Relaxed structures from a DFT study of the reaction Ti* + 2 BBr3(g) → [2 B in Ti's place, with 2 Br adsorbed]* + TiBr4(g) at a top Ti atom (originally bonded to 5 O) on bare rutile TiO2(110)

They can include metastable forms and reference structures, such as a clean host or a free molecule. Learned potentials proposed many of the starting structures, and made any amorphous part.

A slab (B2Br2H12O78Ti35), relaxed in r2SCAN+rVV10 with the first 54 atoms held:
129
Lattice="10.9719 0 0 3.3121 10.4601 0 0 0 30" pbc="T T F"
H 0.693 0.504 6
H 3.074 2.247 6
H 5.455 3.991 6
H 7.835 5.734 6
H 10.216 7.477 6
H 12.597 9.221 6
H 6.201 1.511 6.433
O 2.484 1.582 6.391
O 4.865 3.325 6.391
H 8.581 3.255 6.433
H 10.962 4.998 6.433
O 7.245 5.068 6.391
H 2.371 6.741 6.433
O 9.626 6.812 6.391
H 4.751 8.485 6.433
O 12.007 8.555 6.391
H 7.132 10.228 6.433
O 3.415 10.299 6.391
O 6.676 0.872 7.001
O 9.057 2.615 7.001
O 11.438 4.358 7.001
O 2.846 6.102 7.001
O 5.227 7.845 7.001
O 7.608 9.588 7.001
Ti 0 0 8.27
Ti 5.486 0 8.27
O 9.032 0.152 8.27
O 4.321 1.591 8.27
Ti 2.381 1.743 8.27
Ti 7.867 1.743 8.27
O 11.413 1.895 8.27
O 6.701 3.335 8.27
Ti 4.761 3.487 8.27
Ti 10.247 3.487 8.27
O 2.821 3.639 8.27
O 9.082 5.078 8.27
Ti 1.656 5.23 8.27
Ti 7.142 5.23 8.27
O 5.202 5.382 8.27
O 11.463 6.821 8.27
Ti 4.037 6.973 8.27
Ti 9.523 6.973 8.27
O 7.583 7.125 8.27
O 2.871 8.565 8.27
Ti 6.417 8.717 8.27
Ti 11.903 8.717 8.27
O 9.963 8.869 8.27
O 5.252 10.308 8.27
O 6.676 0.872 9.538
O 9.057 2.615 9.538
O 11.438 4.358 9.538
O 2.846 6.102 9.538
O 5.227 7.845 9.538
O 7.608 9.588 9.538
O 0.025 0.024 10.312
O 2.363 1.784 10.316
O 4.747 3.482 10.313
O 7.111 5.249 10.299
O 9.516 6.999 10.286
O 11.911 8.763 10.298
Ti 8.278 6.118 11.415
Ti 10.731 7.915 11.415
O 4.774 1.038 11.463
O 7.116 2.787 11.549
O 9.456 4.526 11.482
O 11.887 6.306 11.482
O 3.278 8.012 11.548
O 5.653 9.717 11.464
Ti 7.57 9.653 11.501
O 8.633 0.736 11.556
Ti 1.171 0.942 11.554
O 11.022 2.487 11.611
Ti 3.53 2.667 11.555
Ti 9.012 2.666 11.569
O 2.385 4.197 11.611
Ti 5.833 4.348 11.558
O 4.776 5.947 11.556
Ti 2.822 6.168 11.57
O 7.206 7.719 11.604
O 9.521 9.415 11.604
Ti 13.158 9.71 11.558
Ti 6.658 0.893 11.696
Ti 11.404 4.417 11.682
Ti 5.225 7.879 11.695
O 2.583 1.48 12.85
O 7.14 5.237 12.83
O 9.557 6.941 12.821
O 11.91 8.73 12.83
O 0.015 0.039 12.857
O 4.733 3.494 12.857
O 6.677 0.893 13.532
O 9.015 2.703 13.517
O 11.281 4.583 13.479
O 2.786 6.176 13.516
O 5.217 7.859 13.532
O 7.351 9.95 13.496
B 3.17 0.678 13.909
Ti 6.996 5.23 14.61
Ti 9.491 7.029 14.58
Ti 11.959 8.865 14.609
O 4.148 1.49 14.69
O 5.412 10.451 14.69
O 11.545 2.086 14.799
O 2.611 3.578 14.799
O 7.58 7.152 14.83
O 9.951 8.888 14.83
Ti 0.197 0.112 14.917
O 9.052 0.199 14.87
Ti 4.606 3.341 14.917
O 6.601 3.382 14.867
Ti 9.991 3.586 14.86
O 5.163 5.386 14.87
Ti 12.621 5.513 14.861
O 2.868 8.684 14.867
Ti 5.519 0.005 15.042
Ti 7.822 1.763 14.979
Ti 4.044 7.03 14.978
Ti 6.413 8.696 15.041
O 8.993 5.191 15.057
O 11.393 6.949 15.057
B 1.39 3.108 15.228
O 11.643 4.09 15.922
O 9.015 2.668 16.037
O 2.821 6.166 16.037
O 6.624 0.94 16.091
O 5.188 7.924 16.09
O 7.634 9.564 16.067
Br 0.204 0.178 17.297
Br 4.543 3.356 17.297

A slab (B2Br2H12O78Ti35), relaxed in r2SCAN+rVV10 with the first 54 atoms held:
129
Lattice="10.9719 0 0 3.3121 10.4601 0 0 0 30" pbc="T T F"
H 0.693 0.504 6
H 3.074 2.247 6
H 5.455 3.991 6
H 7.835 5.734 6
H 10.216 7.477 6
H 12.597 9.221 6
H 6.201 1.511 6.433
O 2.484 1.582 6.391
O 4.865 3.325 6.391
H 8.581 3.255 6.433
H 10.962 4.998 6.433
O 7.245 5.068 6.391
H 2.371 6.741 6.433
O 9.626 6.812 6.391
H 4.751 8.485 6.433
O 12.007 8.555 6.391
H 7.132 10.228 6.433
O 3.415 10.299 6.391
O 6.676 0.872 7.001
O 9.057 2.615 7.001
O 11.438 4.358 7.001
O 2.846 6.102 7.001
O 5.227 7.845 7.001
O 7.608 9.588 7.001
Ti 0 0 8.27
Ti 5.486 0 8.27
O 9.032 0.152 8.27
O 4.321 1.591 8.27
Ti 2.381 1.743 8.27
Ti 7.867 1.743 8.27
O 11.413 1.895 8.27
O 6.701 3.335 8.27
Ti 4.761 3.487 8.27
Ti 10.247 3.487 8.27
O 2.821 3.639 8.27
O 9.082 5.078 8.27
Ti 1.656 5.23 8.27
Ti 7.142 5.23 8.27
O 5.202 5.382 8.27
O 11.463 6.821 8.27
Ti 4.037 6.973 8.27
Ti 9.523 6.973 8.27
O 7.583 7.125 8.27
O 2.871 8.565 8.27
Ti 6.417 8.717 8.27
Ti 11.903 8.717 8.27
O 9.963 8.869 8.27
O 5.252 10.308 8.27
O 6.676 0.872 9.538
O 9.057 2.615 9.538
O 11.438 4.358 9.538
O 2.846 6.102 9.538
O 5.227 7.845 9.538
O 7.608 9.588 9.538
O 2.435 1.702 10.301
O 4.788 3.458 10.305
O 7.176 5.163 10.292
O 9.582 6.934 10.285
O 11.961 8.68 10.32
O 3.339 10.439 10.301
Ti 1.182 0.885 11.415
O 10.99 2.429 11.444
Ti 8.355 6.096 11.365
Ti 3.683 2.54 11.541
O 2.45 4.217 11.485
Ti 11.463 4.348 11.46
O 7.178 7.632 11.472
O 9.599 9.401 11.489
O 8.649 0.693 11.552
Ti 6.756 0.85 11.575
O 4.737 0.986 11.593
O 7.14 2.736 11.573
Ti 5.906 4.314 11.555
O 9.56 4.511 11.63
O 4.825 5.924 11.552
O 11.864 6.197 11.629
Ti 5.24 7.853 11.579
Ti 10.789 7.892 11.576
O 3.328 7.997 11.572
Ti 13.104 9.512 11.592
O 5.694 9.739 11.6
Ti 9.082 2.608 11.736
Ti 2.873 6.048 11.722
Ti 7.641 9.53 11.667
O 0.066 0.026 12.837
O 4.796 3.427 12.835
O 7.176 5.205 12.827
O 9.497 6.971 12.813
O 2.246 2.024 12.862
O 11.935 8.694 12.854
O 6.717 0.776 13.501
O 11.744 3.906 13.514
O 2.885 6.102 13.549
O 5.302 7.776 13.527
O 7.724 9.378 13.468
O 9.097 2.557 13.566
B 1.919 3.097 13.659
Ti 0.181 0.029 14.635
O 2.78 3.604 14.602
Ti 7.187 5.064 14.593
Ti 9.596 6.863 14.584
O 4.179 1.395 14.826
O 6.677 3.247 14.838
O 9.118 5.013 14.842
O 11.473 6.743 14.801
Ti 9.047 10.315 14.823
O 9.129 0.063 14.896
Ti 4.755 3.333 14.942
O 5.256 5.242 14.893
Ti 6.457 8.409 14.878
O 2.967 8.555 14.935
O 5.446 10.362 14.899
Ti 7.933 1.642 15.006
Ti 4.088 6.854 14.995
O 7.665 6.962 15.035
O 9.982 8.708 14.982
O 11.254 1.727 15.106
Ti 10.264 3.326 15.128
Ti 1.67 5.247 15.095
Ti 12.089 8.683 15.083
B 3.376 0.373 15.267
O 7.421 9.832 15.927
O 6.702 0.769 16.026
O 8.974 2.59 16.15
O 11.451 4.332 16.093
O 2.908 6.02 16.118
O 5.289 7.752 16.055
Br 4.531 3.293 17.304
Br 11.96 8.586 17.454

A slab (B2Br2H12O78Ti35), relaxed in r2SCAN+rVV10 with the first 54 atoms held:
129
Lattice="10.9719 0 0 3.3121 10.4601 0 0 0 30" pbc="T T F"
H 0.693 0.504 6
H 3.074 2.247 6
H 5.455 3.991 6
H 7.835 5.734 6
H 10.216 7.477 6
H 12.597 9.221 6
H 6.201 1.511 6.433
O 2.484 1.582 6.391
O 4.865 3.325 6.391
H 8.581 3.255 6.433
H 10.962 4.998 6.433
O 7.245 5.068 6.391
H 2.371 6.741 6.433
O 9.626 6.812 6.391
H 4.751 8.485 6.433
O 12.007 8.555 6.391
H 7.132 10.228 6.433
O 3.415 10.299 6.391
O 6.676 0.872 7.001
O 9.057 2.615 7.001
O 11.438 4.358 7.001
O 2.846 6.102 7.001
O 5.227 7.845 7.001
O 7.608 9.588 7.001
Ti 0 0 8.27
Ti 5.486 0 8.27
O 9.032 0.152 8.27
O 4.321 1.591 8.27
Ti 2.381 1.743 8.27
Ti 7.867 1.743 8.27
O 11.413 1.895 8.27
O 6.701 3.335 8.27
Ti 4.761 3.487 8.27
Ti 10.247 3.487 8.27
O 2.821 3.639 8.27
O 9.082 5.078 8.27
Ti 1.656 5.23 8.27
Ti 7.142 5.23 8.27
O 5.202 5.382 8.27
O 11.463 6.821 8.27
Ti 4.037 6.973 8.27
Ti 9.523 6.973 8.27
O 7.583 7.125 8.27
O 2.871 8.565 8.27
Ti 6.417 8.717 8.27
Ti 11.903 8.717 8.27
O 9.963 8.869 8.27
O 5.252 10.308 8.27
O 6.676 0.872 9.538
O 9.057 2.615 9.538
O 11.438 4.358 9.538
O 2.846 6.102 9.538
O 5.227 7.845 9.538
O 7.608 9.588 9.538
O 0.023 0.008 10.286
O 2.383 1.789 10.305
O 4.759 3.477 10.31
O 7.132 5.252 10.303
O 9.524 6.988 10.313
O 11.89 8.733 10.295
Ti 1.275 0.897 11.438
Ti 13.083 9.573 11.379
O 8.642 0.722 11.54
O 4.778 1.048 11.476
Ti 5.942 4.345 11.453
O 9.463 4.507 11.507
O 4.78 5.946 11.542
Ti 8.392 6.086 11.534
O 11.896 6.293 11.518
O 3.279 8.015 11.548
Ti 7.611 9.595 11.507
O 5.635 9.718 11.458
O 11.026 2.461 11.581
Ti 9.073 2.586 11.575
Ti 3.628 2.658 11.641
O 7.13 2.784 11.554
O 2.403 4.194 11.599
Ti 2.855 6.119 11.566
O 7.197 7.727 11.608
Ti 10.653 7.778 11.605
O 9.52 9.423 11.615
Ti 6.667 0.883 11.694
Ti 11.443 4.362 11.676
Ti 5.247 7.84 11.696
O 10.988 0.061 12.842
O 7.119 5.23 12.824
O 9.542 6.948 12.849
O 11.945 8.754 12.831
O 2.569 1.473 12.852
O 4.734 3.497 12.868
O 6.706 0.887 13.534
O 9.058 2.643 13.524
O 11.324 4.491 13.475
O 2.827 6.155 13.516
O 5.211 7.844 13.536
O 7.34 9.943 13.479
B 3.161 0.666 13.91
Ti 0.142 0.099 14.581
Ti 7.01 5.221 14.596
Ti 11.958 8.833 14.604
O 4.152 1.477 14.682
O 5.405 10.43 14.702
Ti 12.637 5.488 14.835
O 7.549 7.126 14.808
O 10.001 8.915 14.808
O 9.107 0.195 14.932
Ti 4.624 3.339 14.926
O 6.605 3.363 14.859
O 2.606 3.544 14.852
Ti 10.001 3.586 14.859
O 5.164 5.366 14.894
O 2.913 8.72 14.91
Ti 5.527 0.018 15.022
Ti 7.838 1.76 14.992
O 11.551 2.015 14.982
O 8.988 5.155 14.963
O 11.44 6.944 14.95
Ti 4.061 7.003 14.993
Ti 6.4 8.698 15.033
Ti 9.447 7.08 15.068
B 1.389 3.085 15.308
O 11.628 4.106 15.933
O 9.005 2.686 16.047
O 2.81 6.164 16.031
O 7.659 9.542 16.036
O 6.631 0.928 16.091
O 5.196 7.921 16.102
Br 4.576 3.328 17.309
Br 9.469 7.077 17.443

A slab (B2Br2H12O78Ti35), relaxed in r2SCAN+rVV10 with the first 54 atoms held:
129
Lattice="10.9719 0 0 3.3121 10.4601 0 0 0 30" pbc="T T F"
H 0.693 0.504 6
H 3.074 2.247 6
H 5.455 3.991 6
H 7.835 5.734 6
H 10.216 7.477 6
H 12.597 9.221 6
H 6.201 1.511 6.433
O 2.484 1.582 6.391
O 4.865 3.325 6.391
H 8.581 3.255 6.433
H 10.962 4.998 6.433
O 7.245 5.068 6.391
H 2.371 6.741 6.433
O 9.626 6.812 6.391
H 4.751 8.485 6.433
O 12.007 8.555 6.391
H 7.132 10.228 6.433
O 3.415 10.299 6.391
O 6.676 0.872 7.001
O 9.057 2.615 7.001
O 11.438 4.358 7.001
O 2.846 6.102 7.001
O 5.227 7.845 7.001
O 7.608 9.588 7.001
Ti 0 0 8.27
Ti 5.486 0 8.27
O 9.032 0.152 8.27
O 4.321 1.591 8.27
Ti 2.381 1.743 8.27
Ti 7.867 1.743 8.27
O 11.413 1.895 8.27
O 6.701 3.335 8.27
Ti 4.761 3.487 8.27
Ti 10.247 3.487 8.27
O 2.821 3.639 8.27
O 9.082 5.078 8.27
Ti 1.656 5.23 8.27
Ti 7.142 5.23 8.27
O 5.202 5.382 8.27
O 11.463 6.821 8.27
Ti 4.037 6.973 8.27
Ti 9.523 6.973 8.27
O 7.583 7.125 8.27
O 2.871 8.565 8.27
Ti 6.417 8.717 8.27
Ti 11.903 8.717 8.27
O 9.963 8.869 8.27
O 5.252 10.308 8.27
O 6.676 0.872 9.538
O 9.057 2.615 9.538
O 11.438 4.358 9.538
O 2.846 6.102 9.538
O 5.227 7.845 9.538
O 7.608 9.588 9.538
O 0.03 0.045 10.317
O 4.759 3.486 10.313
O 7.129 5.238 10.29
O 9.509 6.989 10.284
O 11.905 8.712 10.281
O 2.405 1.727 10.353
Ti 8.346 6.026 11.424
Ti 10.757 7.802 11.428
O 8.671 0.705 11.544
Ti 1.268 0.857 11.522
O 7.113 2.751 11.534
O 2.394 4.189 11.534
O 9.499 4.532 11.483
O 11.874 6.276 11.533
Ti 5.259 7.817 11.504
O 3.248 7.966 11.455
Ti 13.18 9.563 11.459
O 5.706 9.784 11.511
O 4.752 1.032 11.621
O 11.02 2.448 11.592
Ti 3.67 2.609 11.582
Ti 5.966 4.246 11.555
Ti 11.472 4.345 11.583
O 4.838 5.99 11.599
O 7.131 7.673 11.607
O 9.551 9.425 11.552
Ti 6.743 0.801 11.652
Ti 9.093 2.594 11.666
Ti 2.892 6.064 11.691
Ti 7.624 9.582 11.739
O 4.787 3.517 12.832
O 7.207 5.191 12.82
O 9.512 6.986 12.822
O 11.87 8.747 12.794
O 3.424 10.149 12.872
O 2.338 1.83 12.954
O 6.839 0.822 13.535
O 9.043 2.702 13.48
O 11.379 4.457 13.484
O 2.856 6.04 13.506
O 4.958 8.208 13.486
O 7.588 9.581 13.572
B 3.977 9.259 13.908
B 1.943 2.476 14.106
O 2.688 3.507 14.642
Ti 7.114 5.201 14.615
Ti 9.426 7.088 14.602
O 2.908 8.466 14.612
Ti 11.955 8.689 14.565
O 0.723 2.142 14.677
O 4.58 1.645 14.751
O 5.269 5.378 14.776
Ti 7.856 1.705 14.941
Ti 10.242 3.682 14.879
O 11.45 6.894 14.92
O 7.553 7.15 14.881
O 9.999 8.848 14.942
O 4.656 10.088 14.899
Ti 5.468 0.042 15.021
O 9.132 0.033 15.028
Ti 4.68 3.373 14.965
O 6.8 3.377 14.988
O 9.05 5.182 15.024
Ti 12.578 5.295 14.97
Ti 4.059 6.842 15.027
Ti 6.332 8.834 15.071
Ti 10.778 0.729 15.574
O 9.501 2.273 15.901
O 11.422 4.416 16.039
O 6.764 0.86 16.067
O 2.849 6.052 16.075
O 5.249 7.759 16.056
O 7.478 9.737 16.096
Br 4.549 3.497 17.34
Br 0.22 0.299 17.823

A slab (B2Br2H12O78Ti35), relaxed in r2SCAN+rVV10 with the first 54 atoms held:
129
Lattice="10.9719 0 0 3.3121 10.4601 0 0 0 30" pbc="T T F"
H 0.693 0.504 6
H 3.074 2.247 6
H 5.455 3.991 6
H 7.835 5.734 6
H 10.216 7.477 6
H 12.597 9.221 6
H 6.201 1.511 6.433
O 2.484 1.582 6.391
O 4.865 3.325 6.391
H 8.581 3.255 6.433
H 10.962 4.998 6.433
O 7.245 5.068 6.391
H 2.371 6.741 6.433
O 9.626 6.812 6.391
H 4.751 8.485 6.433
O 12.007 8.555 6.391
H 7.132 10.228 6.433
O 3.415 10.299 6.391
O 6.676 0.872 7.001
O 9.057 2.615 7.001
O 11.438 4.358 7.001
O 2.846 6.102 7.001
O 5.227 7.845 7.001
O 7.608 9.588 7.001
Ti 0 0 8.27
Ti 5.486 0 8.27
O 9.032 0.152 8.27
O 4.321 1.591 8.27
Ti 2.381 1.743 8.27
Ti 7.867 1.743 8.27
O 11.413 1.895 8.27
O 6.701 3.335 8.27
Ti 4.761 3.487 8.27
Ti 10.247 3.487 8.27
O 2.821 3.639 8.27
O 9.082 5.078 8.27
Ti 1.656 5.23 8.27
Ti 7.142 5.23 8.27
O 5.202 5.382 8.27
O 11.463 6.821 8.27
Ti 4.037 6.973 8.27
Ti 9.523 6.973 8.27
O 7.583 7.125 8.27
O 2.871 8.565 8.27
Ti 6.417 8.717 8.27
Ti 11.903 8.717 8.27
O 9.963 8.869 8.27
O 5.252 10.308 8.27
O 6.676 0.872 9.538
O 9.057 2.615 9.538
O 11.438 4.358 9.538
O 2.846 6.102 9.538
O 5.227 7.845 9.538
O 7.608 9.588 9.538
O 2.433 1.701 10.302
O 4.814 3.482 10.305
O 7.17 5.169 10.321
O 9.553 6.917 10.288
O 11.961 8.678 10.292
O 3.356 10.45 10.302
O 10.989 2.418 11.439
Ti 10.685 7.837 11.419
O 8.647 0.676 11.54
Ti 1.232 0.929 11.494
Ti 3.711 2.611 11.459
O 2.452 4.215 11.494
Ti 11.439 4.369 11.461
Ti 8.251 6.045 11.508
O 7.172 7.645 11.489
O 9.606 9.4 11.471
Ti 13.152 9.57 11.459
Ti 6.726 0.856 11.581
O 4.746 0.993 11.581
O 7.139 2.727 11.588
O 9.561 4.502 11.638
O 4.813 5.934 11.574
O 11.865 6.203 11.611
Ti 5.228 7.839 11.575
O 3.313 7.999 11.554
O 5.689 9.75 11.61
Ti 9.085 2.591 11.737
Ti 5.977 4.343 11.713
Ti 2.873 6.055 11.729
Ti 7.621 9.555 11.665
O 0.044 0.005 12.843
O 4.777 3.413 12.843
O 9.544 6.997 12.807
O 11.949 8.688 12.828
O 2.217 2.016 12.857
O 7.176 5.218 12.871
O 6.722 0.749 13.508
O 11.721 3.907 13.498
O 5.258 7.795 13.524
O 7.75 9.397 13.462
O 9.092 2.528 13.561
B 1.901 3.106 13.635
O 2.859 6.12 13.56
Ti 0.163 0.013 14.649
O 2.762 3.616 14.569
Ti 9.576 6.833 14.577
Ti 12.04 8.665 14.611
O 4.167 1.383 14.784
O 6.647 3.225 14.849
O 9.165 5.02 14.773
Ti 6.448 8.42 14.845
Ti 9.055 10.302 14.844
O 9.101 0.04 14.936
Ti 4.723 3.307 14.923
O 5.227 5.225 14.892
O 11.488 6.763 14.872
O 7.706 7.041 14.943
O 5.439 10.352 14.886
Ti 7.931 1.637 15.012
Ti 7.163 5.041 15.025
Ti 4.079 6.865 15.008
O 2.91 8.54 14.993
O 10.072 8.725 15.036
O 11.243 1.709 15.097
Ti 10.265 3.327 15.108
Ti 1.677 5.246 15.116
B 3.371 0.37 15.247
O 7.418 9.838 15.919
O 6.684 0.785 16.039
O 5.308 7.742 16.043
O 8.979 2.595 16.135
O 11.455 4.31 16.091
O 2.909 6.015 16.14
Br 4.363 3.211 17.269
Br 7.331 5.175 17.388
